Relaxed structures: Pnma Co2Si(100) on F-43m BeS(110)

4 cells of Co2Si(100) on 6 of BeS(110), with [001] along [1-10]; the film is strained by −0.3% and −1.5% in the plane and +0.8% along its normal. The learned potential PET-MAD placed the film on the substrate, for up to three pairs of terminations. DFT then relaxed up to 6 Å on each side of the interface, with the rest of the substrate held and the rest of the film rigid, and the same atoms of each slab alone.

The interface (66 Be, 80 Co, 66 S and 40 Si atoms), relaxed in r2SCAN+rVV10:
252
Lattice="6.8798 0 0 0 14.5942 0 0 0 43.2" pbc="T T F"
S 1.717 3.59 6.506
S 5.157 3.59 6.506
S 1.717 8.455 6.506
S 5.157 8.455 6.506
S 1.717 13.319 6.506
S 5.157 13.319 6.506
Be 3.438 4.526 6.997
Be 6.877 4.526 6.997
Be 3.438 9.39 6.997
Be 6.877 9.39 6.997
Be 3.438 14.255 6.997
Be 6.877 14.255 6.997
S 0.002 1.22 8.313
S 3.441 1.22 8.313
Be 1.722 2.434 8.256
Be 5.162 2.434 8.256
S 0.002 6.085 8.313
S 3.441 6.085 8.313
Be 1.722 7.299 8.256
Be 5.162 7.299 8.256
S 0.002 10.949 8.313
S 3.441 10.949 8.313
Be 1.722 12.164 8.256
Be 5.162 12.164 8.256
S 1.72 3.641 10.011
S 5.16 3.641 10.011
Be 0.001 4.861 10.042
Be 3.441 4.861 10.042
S 1.72 8.506 10.011
S 5.16 8.506 10.011
Be 0.001 9.726 10.042
Be 3.441 9.726 10.042
S 1.72 13.371 10.011
S 5.16 13.371 10.011
Be 0.001 14.591 10.042
Be 3.441 14.591 10.042
S 0 1.216 11.735
S 3.44 1.216 11.735
Be 1.72 2.432 11.735
Be 5.16 2.432 11.735
S 0 6.081 11.735
S 3.44 6.081 11.735
Be 1.72 7.297 11.735
Be 5.16 7.297 11.735
S 0 10.946 11.735
S 3.44 10.946 11.735
Be 1.72 12.162 11.735
Be 5.16 12.162 11.735
Be 0 0 13.455
Be 3.44 0 13.455
S 1.72 3.649 13.455
S 5.16 3.649 13.455
Be 0 4.865 13.455
Be 3.44 4.865 13.455
S 1.72 8.513 13.455
S 5.16 8.513 13.455
Be 0 9.729 13.455
Be 3.44 9.729 13.455
S 1.72 13.378 13.455
S 5.16 13.378 13.455
S 0 1.216 15.175
S 3.44 1.216 15.175
Be 1.72 2.432 15.175
Be 5.16 2.432 15.175
S 0 6.081 15.175
S 3.44 6.081 15.175
Be 1.72 7.297 15.175
Be 5.16 7.297 15.175
S 0 10.946 15.175
S 3.44 10.946 15.175
Be 1.72 12.162 15.175
Be 5.16 12.162 15.175
Be 0 0 16.895
Be 3.44 0 16.895
S 1.72 3.649 16.895
S 5.16 3.649 16.895
Be 0 4.865 16.895
Be 3.44 4.865 16.895
S 1.72 8.513 16.895
S 5.16 8.513 16.895
Be 0 9.729 16.895
Be 3.44 9.729 16.895
S 1.72 13.378 16.895
S 5.16 13.378 16.895
S 0 1.216 18.615
S 3.44 1.216 18.615
Be 1.72 2.432 18.615
Be 5.16 2.432 18.615
S 0 6.081 18.615
S 3.44 6.081 18.615
Be 1.72 7.297 18.615
Be 5.16 7.297 18.615
S 0 10.946 18.615
S 3.44 10.946 18.615
Be 1.72 12.162 18.615
Be 5.16 12.162 18.615
S 1.726 3.662 20.336
S 5.159 3.677 20.299
Be 0.011 4.87 20.315
Be 3.427 4.881 20.331
S 1.719 8.522 20.315
S 5.15 8.536 20.299
Be 0.011 9.714 20.3
Be 3.422 9.729 20.334
S 5.16 13.357 20.309
Be 0.014 0.01 20.368
Be 3.443 0.015 20.364
S 1.731 13.359 20.38
Be 5.153 11.984 21.935
Be 5.184 2.49 22.015
S 0.001 6.139 21.979
S 3.397 6.146 22.042
Be 1.676 7.337 22.023
Be 5.152 7.295 21.95
S 0.02 10.857 22.047
S 0.028 1.301 22.077
S 3.459 1.3 22.089
Be 1.729 2.509 22.104
S 3.414 10.823 22.141
Be 1.718 12.095 22.104
S 5.245 13.392 23.372
S 5.177 3.848 23.6
Be 3.579 14.466 23.591
Be 6.858 9.598 23.7
S 1.779 13.45 23.736
Be 0.041 14.537 23.66
S 1.688 3.755 23.811
Be 3.453 4.958 23.763
Be 0.034 5.055 23.773
S 5.188 8.294 23.816
Be 3.458 9.494 23.838
S 1.634 8.352 23.972
Co 5.41 6.636 25.325
Co 5.314 9.946 25.333
Co 5.328 13.826 25.427
Co 5.4 2.813 25.455
Co 1.073 6.666 25.685
Co 0.992 9.978 25.765
Co 0.946 13.711 25.822
Co 0.996 2.908 25.852
Si 3.278 6.449 26.06
Si 3.217 10.184 26.141
Si 6.649 11.839 26.128
Si 3.214 2.797 26.165
Si 3.192 13.782 26.166
Si 6.712 1.005 26.286
Si 6.761 4.803 26.314
Si 6.738 8.287 26.602
Co 4.468 1.015 26.831
Co 4.505 4.638 26.753
Co 4.444 8.287 26.834
Co 4.479 11.956 26.781
Co 2.073 11.917 27.232
Co 2.091 1.005 27.252
Co 2.121 4.718 27.251
Co 2.16 8.304 27.32
Co 6.036 2.834 27.68
Co 5.974 6.459 27.688
Co 5.989 10.164 27.657
Co 6.025 13.769 27.664
Si 1.332 2.85 28.406
Co 3.606 2.837 28.389
Si 1.313 6.489 28.433
Co 3.595 6.462 28.369
Si 1.311 10.128 28.43
Co 3.603 10.146 28.386
Si 1.315 13.769 28.407
Co 3.599 13.779 28.386
Si 4.78 1.01 29.012
Si 4.786 4.647 28.978
Si 4.75 8.306 29.029
Si 4.786 11.969 28.986
Co 0.162 1.013 29.07
Co 0.17 4.662 29.078
Co 0.146 8.306 29.061
Co 0.165 11.954 29.09
Co 2.531 1.01 29.707
Co 2.54 4.656 29.707
Co 2.528 8.306 29.722
Co 2.533 11.958 29.706
Co 5.565 2.837 30.115
Co 5.553 6.477 30.113
Co 5.557 10.142 30.107
Co 5.564 13.782 30.109
Co 1.071 2.835 30.716
Co 1.067 6.488 30.727
Co 1.069 10.127 30.726
Co 1.071 13.784 30.718
Si 3.337 2.834 30.884
Si 3.337 6.482 30.884
Si 3.337 10.131 30.884
Si 3.337 13.78 30.884
Si 6.776 1.01 31.36
Si 6.776 4.659 31.36
Si 6.776 8.307 31.36
Si 6.776 11.956 31.36
Co 4.501 1.016 31.504
Co 4.501 4.664 31.504
Co 4.501 8.313 31.504
Co 4.501 11.961 31.504
Co 2.131 1.012 32.119
Co 2.131 4.66 32.119
Co 2.131 8.309 32.119
Co 2.131 11.958 32.119
Co 5.968 2.835 32.5
Co 5.968 6.484 32.5
Co 5.968 10.133 32.5
Co 5.968 13.781 32.5
Si 1.327 2.837 33.211
Co 3.607 2.834 33.17
Si 1.327 6.485 33.211
Co 3.607 6.483 33.17
Si 1.327 10.133 33.211
Co 3.607 10.132 33.17
Si 1.327 13.782 33.211
Co 3.607 13.78 33.17
Co 0.178 1.012 33.846
Si 4.781 1.011 33.787
Co 0.178 4.661 33.846
Si 4.781 4.66 33.787
Co 0.178 8.309 33.846
Si 4.781 8.308 33.787
Co 0.178 11.958 33.846
Si 4.781 11.957 33.787
Co 2.546 1.01 34.51
Co 2.546 4.659 34.51
Co 2.546 8.307 34.51
Co 2.546 11.956 34.51
Co 5.616 2.835 34.951
Co 5.616 6.484 34.951
Co 5.616 10.133 34.951
Co 5.616 13.781 34.951
Co 1.061 2.837 35.452
Co 1.061 6.486 35.452
Co 1.061 10.134 35.452
Co 1.061 13.783 35.452
Si 3.306 2.836 35.804
Si 3.306 6.485 35.804
Si 3.306 10.133 35.804
Si 3.306 13.782 35.804
Si 6.746 1.013 36.139
Si 6.746 4.662 36.139
Si 6.746 8.31 36.139
Si 6.746 11.959 36.139
Co 4.502 1.012 36.177
Co 4.502 4.66 36.177
Co 4.502 8.309 36.177
Co 4.502 11.957 36.177
Co 2.1 1.012 36.733
Co 2.1 4.661 36.733
Co 2.1 8.309 36.733
Co 2.1 11.958 36.733

The strained slab of Pnma Co2Si(100) alone (80 Co and 40 Si atoms), relaxed in r2SCAN+rVV10:
120
Lattice="6.8798 0 0 0 14.5942 0 0 0 25.6" pbc="T T F"
Co 5.534 2.854 7.163
Co 5.534 6.502 7.163
Co 5.534 10.152 7.163
Co 5.534 13.8 7.163
Co 1.051 2.854 7.734
Si 3.309 2.854 7.722
Co 1.051 6.503 7.734
Si 3.309 6.503 7.722
Co 1.051 10.151 7.734
Si 3.309 10.151 7.721
Co 1.051 13.8 7.734
Si 3.309 13.8 7.722
Si 6.766 1.03 8.129
Si 6.766 4.678 8.129
Si 6.766 8.327 8.129
Si 6.767 11.976 8.13
Co 4.525 1.03 8.457
Co 4.525 4.678 8.457
Co 4.525 8.327 8.457
Co 4.525 11.976 8.457
Co 2.205 1.03 8.945
Co 2.205 4.678 8.944
Co 2.205 8.327 8.944
Co 2.205 11.976 8.945
Co 5.986 2.854 9.402
Co 5.986 6.503 9.402
Co 5.986 10.151 9.402
Co 5.986 13.8 9.402
Co 3.623 2.854 10.037
Co 3.623 6.503 10.037
Co 3.624 10.151 10.037
Co 3.624 13.8 10.037
Si 1.348 2.854 10.109
Si 1.348 6.503 10.109
Si 1.348 10.151 10.109
Si 1.349 13.8 10.109
Co 0.172 1.03 10.741
Si 4.777 1.03 10.691
Co 0.172 4.678 10.741
Si 4.777 4.679 10.691
Co 0.172 8.327 10.741
Si 4.777 8.328 10.691
Co 0.172 11.976 10.741
Si 4.777 11.976 10.691
Co 2.551 1.029 11.38
Co 2.551 4.678 11.38
Co 2.551 8.326 11.38
Co 2.551 11.975 11.38
Co 5.561 2.856 11.802
Co 5.561 6.504 11.802
Co 5.561 10.153 11.802
Co 5.561 13.801 11.802
Co 1.072 2.854 12.397
Co 1.072 6.502 12.397
Co 1.072 10.151 12.397
Co 1.072 13.799 12.397
Si 3.341 2.853 12.568
Si 3.341 6.501 12.568
Si 3.341 10.15 12.568
Si 3.341 13.798 12.568
Si 6.78 1.029 13.044
Si 6.78 4.677 13.044
Si 6.78 8.326 13.044
Si 6.78 11.974 13.044
Co 4.505 1.034 13.188
Co 4.505 4.683 13.188
Co 4.505 8.331 13.188
Co 4.505 11.98 13.188
Co 2.135 1.031 13.803
Co 2.135 4.679 13.803
Co 2.135 8.328 13.803
Co 2.135 11.976 13.803
Co 5.972 2.854 14.184
Co 5.972 6.503 14.184
Co 5.972 10.151 14.184
Co 5.972 13.8 14.184
Si 1.331 2.855 14.895
Co 3.61 2.853 14.854
Si 1.331 6.504 14.895
Co 3.61 6.502 14.854
Si 1.331 10.152 14.895
Co 3.61 10.15 14.854
Si 1.331 13.801 14.895
Co 3.61 13.799 14.854
Co 0.182 1.031 15.53
Si 4.784 1.03 15.471
Co 0.182 4.679 15.53
Si 4.784 4.678 15.471
Co 0.182 8.328 15.53
Si 4.784 8.327 15.471
Co 0.182 11.976 15.53
Si 4.784 11.975 15.471
Co 2.549 1.029 16.194
Co 2.549 4.677 16.194
Co 2.549 8.326 16.194
Co 2.549 11.975 16.194
Co 5.62 2.854 16.635
Co 5.62 6.503 16.635
Co 5.62 10.151 16.635
Co 5.62 13.8 16.635
Co 1.065 2.856 17.136
Co 1.065 6.504 17.136
Co 1.065 10.153 17.136
Co 1.065 13.801 17.136
Si 3.31 2.855 17.488
Si 3.31 6.503 17.488
Si 3.31 10.152 17.488
Si 3.31 13.8 17.488
Si 6.75 1.032 17.823
Si 6.75 4.681 17.823
Si 6.75 8.329 17.823
Si 6.75 11.978 17.823
Co 4.505 1.03 17.861
Co 4.505 4.679 17.861
Co 4.505 8.327 17.861
Co 4.505 11.976 17.861
Co 2.104 1.031 18.418
Co 2.104 4.68 18.418
Co 2.104 8.328 18.418
Co 2.104 11.977 18.418

The interface (66 Be, 80 Co, 66 S and 40 Si atoms), relaxed in r2SCAN+rVV10:
252
Lattice="6.8798 0 0 0 14.5942 0 0 0 43.2" pbc="T T F"
S 1.717 3.59 6.571
S 5.157 3.59 6.571
S 1.717 8.455 6.571
S 5.157 8.455 6.571
S 1.717 13.319 6.571
S 5.157 13.319 6.571
Be 3.438 4.526 7.062
Be 6.877 4.526 7.062
Be 3.438 9.39 7.062
Be 6.877 9.39 7.062
Be 3.438 14.255 7.062
Be 6.877 14.255 7.062
Be 1.722 2.434 8.321
Be 5.162 2.434 8.321
Be 1.722 7.299 8.321
Be 5.162 7.299 8.321
Be 1.722 12.164 8.321
Be 5.162 12.164 8.321
S 0.002 1.22 8.379
S 3.441 1.22 8.379
S 0.002 6.085 8.379
S 3.441 6.085 8.379
S 0.002 10.949 8.379
S 3.441 10.949 8.379
S 1.72 3.641 10.077
S 5.16 3.641 10.077
Be 0.001 4.861 10.107
Be 3.441 4.861 10.107
S 1.72 8.506 10.077
S 5.16 8.506 10.077
Be 0.001 9.726 10.107
Be 3.441 9.726 10.107
S 1.72 13.371 10.077
S 5.16 13.371 10.077
Be 0.001 14.591 10.107
Be 3.441 14.591 10.107
S 0 1.216 11.801
S 3.44 1.216 11.801
Be 1.72 2.432 11.801
Be 5.16 2.432 11.801
S 0 6.081 11.801
S 3.44 6.081 11.801
Be 1.72 7.297 11.801
Be 5.16 7.297 11.801
S 0 10.946 11.801
S 3.44 10.946 11.801
Be 1.72 12.162 11.801
Be 5.16 12.162 11.801
Be 0 0 13.521
Be 3.44 0 13.521
S 1.72 3.649 13.521
S 5.16 3.649 13.521
Be 0 4.865 13.521
Be 3.44 4.865 13.521
S 1.72 8.513 13.521
S 5.16 8.513 13.521
Be 0 9.729 13.521
Be 3.44 9.729 13.521
S 1.72 13.378 13.521
S 5.16 13.378 13.521
S 0 1.216 15.241
S 3.44 1.216 15.241
Be 1.72 2.432 15.241
Be 5.16 2.432 15.241
S 0 6.081 15.241
S 3.44 6.081 15.241
Be 1.72 7.297 15.241
Be 5.16 7.297 15.241
S 0 10.946 15.241
S 3.44 10.946 15.241
Be 1.72 12.162 15.241
Be 5.16 12.162 15.241
Be 0 0 16.96
Be 3.44 0 16.96
S 1.72 3.649 16.96
S 5.16 3.649 16.96
Be 0 4.865 16.96
Be 3.44 4.865 16.96
S 1.72 8.513 16.96
S 5.16 8.513 16.96
Be 0 9.729 16.96
Be 3.44 9.729 16.96
S 1.72 13.378 16.96
S 5.16 13.378 16.96
S 0 1.216 18.68
S 3.44 1.216 18.68
Be 1.72 2.432 18.68
Be 5.16 2.432 18.68
S 0 6.081 18.68
S 3.44 6.081 18.68
Be 1.72 7.297 18.68
Be 5.16 7.297 18.68
S 0 10.946 18.68
S 3.44 10.946 18.68
Be 1.72 12.162 18.68
Be 5.16 12.162 18.68
S 5.154 8.531 20.346
Be 3.432 0.001 20.42
S 1.72 3.648 20.389
S 5.157 3.655 20.367
Be 0.005 4.863 20.392
Be 3.428 4.864 20.393
S 1.717 8.55 20.396
Be 6.87 9.746 20.415
Be 3.442 9.753 20.431
S 1.72 13.366 20.392
S 5.16 13.371 20.413
Be 0.01 14.592 20.408
Be 5.163 2.396 22.045
Be 5.141 7.242 21.982
S 0.013 1.248 22.124
Be 1.734 2.457 22.114
S 0.01 6.118 22.09
S 3.401 6.116 22.09
Be 1.708 7.326 22.067
Be 1.72 12.098 22.079
Be 5.149 12.126 22.1
S 3.442 1.233 22.156
S 0.007 10.922 22.19
S 3.423 10.924 22.215
S 5.12 8.542 23.54
S 5.134 3.774 23.567
S 1.716 13.431 23.646
S 1.718 3.709 23.804
Be 3.443 4.901 23.796
Be 6.878 4.87 23.764
S 5.16 13.427 23.849
Be 0.057 14.58 23.79
Be 0.01 9.557 23.863
Be 3.396 14.569 23.867
S 1.724 8.294 23.998
Be 3.446 9.661 24.038
Co 5.262 0.66 25.37
Co 5.267 11.935 25.473
Co 5.271 4.474 25.556
Co 1.657 6.58 25.64
Co 5.386 8.136 25.572
Co 1.678 2.661 25.739
Co 1.606 9.795 25.674
Co 1.662 13.678 25.767
Si 6.336 2.596 26.349
Si 6.359 6.279 26.382
Co 4.026 9.964 26.442
Si 6.303 10.031 26.414
Si 2.748 11.749 26.43
Co 4.041 6.348 26.506
Si 6.359 13.627 26.514
Si 2.842 0.85 26.577
Co 4.091 2.653 26.601
Si 2.813 4.514 26.621
Co 4.025 13.568 26.638
Si 2.829 8.16 26.914
Co 0.577 4.476 27.064
Co 0.583 11.786 27.096
Co 0.596 0.858 27.153
Co 0.51 8.15 27.158
Co 5.111 0.825 27.779
Co 5.067 4.526 27.837
Co 5.082 11.757 27.812
Co 5.064 8.166 27.851
Co 2.097 2.667 28.111
Co 2.051 6.286 28.077
Co 2.071 10.018 28.081
Co 2.082 13.615 28.123
Co 6.565 2.668 28.719
Co 6.555 6.309 28.753
Co 6.565 9.974 28.77
Co 6.578 13.614 28.79
Si 4.288 2.672 28.926
Si 4.255 6.326 28.914
Si 4.258 9.977 28.921
Si 4.284 13.606 28.933
Si 0.869 4.484 29.32
Si 0.882 11.794 29.345
Si 0.879 0.855 29.37
Si 0.842 8.14 29.386
Co 3.128 0.848 29.544
Co 3.098 8.146 29.521
Co 3.121 4.494 29.554
Co 3.126 11.799 29.569
Co 5.526 0.851 30.156
Co 5.537 4.486 30.179
Co 5.515 8.139 30.187
Co 5.531 11.792 30.177
Co 1.615 2.677 30.537
Co 1.616 6.309 30.526
Co 1.62 9.972 30.532
Co 1.624 13.617 30.546
Co 4.029 2.675 31.197
Co 4.029 6.324 31.197
Co 4.029 9.972 31.197
Co 4.029 13.621 31.197
Si 6.305 2.668 31.338
Si 6.305 6.317 31.338
Si 6.305 9.965 31.338
Si 6.305 13.614 31.338
Si 2.863 0.849 31.802
Si 2.863 4.497 31.802
Si 2.863 8.146 31.802
Si 2.863 11.794 31.802
Co 0.585 0.845 31.97
Co 0.585 4.493 31.97
Co 0.585 8.142 31.97
Co 0.585 11.79 31.97
Co 5.1 0.846 32.585
Co 5.1 4.495 32.585
Co 5.1 8.143 32.585
Co 5.1 11.792 32.585
Co 2.054 2.671 32.939
Co 2.054 6.32 32.939
Co 2.054 9.969 32.939
Co 2.054 13.617 32.939
Co 6.578 2.669 33.624
Co 6.578 6.318 33.624
Co 6.578 9.966 33.624
Co 6.578 13.615 33.624
Si 4.295 2.671 33.659
Si 4.295 6.319 33.659
Si 4.295 9.968 33.659
Si 4.295 13.616 33.659
Si 0.82 0.846 34.278
Co 3.126 0.847 34.264
Si 0.82 4.494 34.278
Co 3.126 4.495 34.264
Si 0.82 8.143 34.278
Co 3.126 8.144 34.264
Si 0.82 11.791 34.278
Co 3.126 11.793 34.264
Co 5.461 0.845 35.034
Co 5.461 4.493 35.034
Co 5.461 8.142 35.034
Co 5.461 11.79 35.034
Co 1.718 2.67 35.373
Co 1.718 6.318 35.373
Co 1.718 9.967 35.373
Co 1.718 13.615 35.373
Co 4.028 2.671 35.879
Co 4.028 6.32 35.879
Co 4.028 9.968 35.879
Co 4.028 13.617 35.879
Si 6.34 2.669 36.043
Si 6.34 6.318 36.043
Si 6.34 9.966 36.043
Si 6.34 13.615 36.043
Si 2.831 0.847 36.495
Si 2.831 4.496 36.495
Si 2.831 8.145 36.495
Si 2.831 11.793 36.495
Co 0.609 0.846 36.654
Co 0.609 4.494 36.654
Co 0.609 8.143 36.654
Co 0.609 11.791 36.654

The strained slab of Pnma Co2Si(100) alone (80 Co and 40 Si atoms), relaxed in r2SCAN+rVV10:
120
Lattice="6.8798 0 0 0 14.5942 0 0 0 25.6" pbc="T T F"
Co 5.212 0.858 7.231
Co 5.212 4.507 7.23
Co 5.212 8.155 7.23
Co 5.212 11.804 7.23
Co 1.665 2.681 7.453
Co 1.666 6.332 7.453
Co 1.666 9.979 7.453
Co 1.665 13.63 7.453
Si 6.338 2.683 8.016
Si 6.339 6.331 8.015
Si 6.339 9.979 8.015
Si 6.339 13.628 8.016
Si 2.807 0.858 8.195
Si 2.807 4.507 8.19
Si 2.808 8.155 8.194
Si 2.807 11.804 8.191
Co 4.062 2.683 8.325
Co 4.062 6.33 8.325
Co 4.062 9.98 8.325
Co 4.062 13.628 8.325
Co 0.553 0.858 8.776
Co 0.554 4.507 8.775
Co 0.553 8.155 8.775
Co 0.554 11.804 8.775
Co 5.084 0.858 9.504
Co 5.085 4.507 9.503
Co 5.084 8.155 9.503
Co 5.085 11.804 9.503
Co 2.068 2.683 9.772
Co 2.068 6.331 9.772
Co 2.068 9.98 9.772
Co 2.068 13.628 9.772
Co 6.557 2.682 10.408
Co 6.557 6.331 10.407
Co 6.557 9.979 10.407
Co 6.557 13.628 10.408
Si 4.275 2.683 10.635
Si 4.275 6.331 10.635
Si 4.275 9.98 10.635
Si 4.275 13.628 10.635
Si 0.858 0.858 11.018
Si 0.859 4.507 11.017
Si 0.858 8.155 11.017
Si 0.859 11.804 11.017
Co 3.106 0.859 11.224
Co 3.107 4.507 11.225
Co 3.106 8.156 11.224
Co 3.107 11.804 11.225
Co 5.523 0.857 11.847
Co 5.523 4.506 11.847
Co 5.523 8.154 11.847
Co 5.523 11.803 11.847
Co 1.597 2.682 12.203
Co 1.597 6.331 12.203
Co 1.597 9.979 12.203
Co 1.598 13.628 12.203
Co 4.013 2.686 12.877
Co 4.013 6.335 12.877
Co 4.013 9.983 12.877
Co 4.013 13.632 12.877
Si 6.288 2.68 13.017
Si 6.288 6.328 13.017
Si 6.288 9.977 13.017
Si 6.288 13.625 13.017
Si 2.846 0.86 13.481
Si 2.846 4.509 13.481
Si 2.846 8.157 13.481
Si 2.846 11.806 13.481
Co 0.569 0.856 13.65
Co 0.569 4.505 13.65
Co 0.569 8.153 13.65
Co 0.569 11.802 13.65
Co 5.083 0.857 14.265
Co 5.083 4.506 14.265
Co 5.083 8.154 14.265
Co 5.083 11.803 14.265
Co 2.037 2.683 14.619
Co 2.037 6.331 14.619
Co 2.037 9.98 14.619
Co 2.037 13.628 14.619
Si 4.278 2.682 15.339
Co 6.561 2.68 15.304
Si 4.278 6.33 15.339
Co 6.561 6.329 15.304
Si 4.278 9.979 15.339
Co 6.561 9.977 15.304
Si 4.278 13.627 15.339
Co 6.561 13.626 15.304
Co 3.109 0.858 15.943
Co 3.109 4.507 15.943
Co 3.109 8.155 15.943
Co 3.109 11.804 15.943
Si 0.803 0.857 15.957
Si 0.803 4.506 15.957
Si 0.803 8.154 15.957
Si 0.803 11.803 15.957
Co 5.444 0.856 16.713
Co 5.444 4.505 16.713
Co 5.444 8.153 16.713
Co 5.444 11.802 16.713
Co 1.702 2.681 17.053
Co 1.702 6.33 17.053
Co 1.702 9.978 17.053
Co 1.702 13.627 17.053
Co 4.011 2.682 17.559
Co 4.011 6.331 17.559
Co 4.011 9.979 17.559
Co 4.011 13.628 17.559
Si 6.324 2.681 17.722
Si 6.324 6.329 17.722
Si 6.324 9.978 17.722
Si 6.324 13.626 17.722
Si 2.814 0.859 18.175
Si 2.814 4.507 18.175
Si 2.814 8.156 18.175
Si 2.814 11.804 18.175
Co 0.592 0.857 18.333
Co 0.592 4.506 18.333
Co 0.592 8.154 18.333
Co 0.592 11.803 18.333
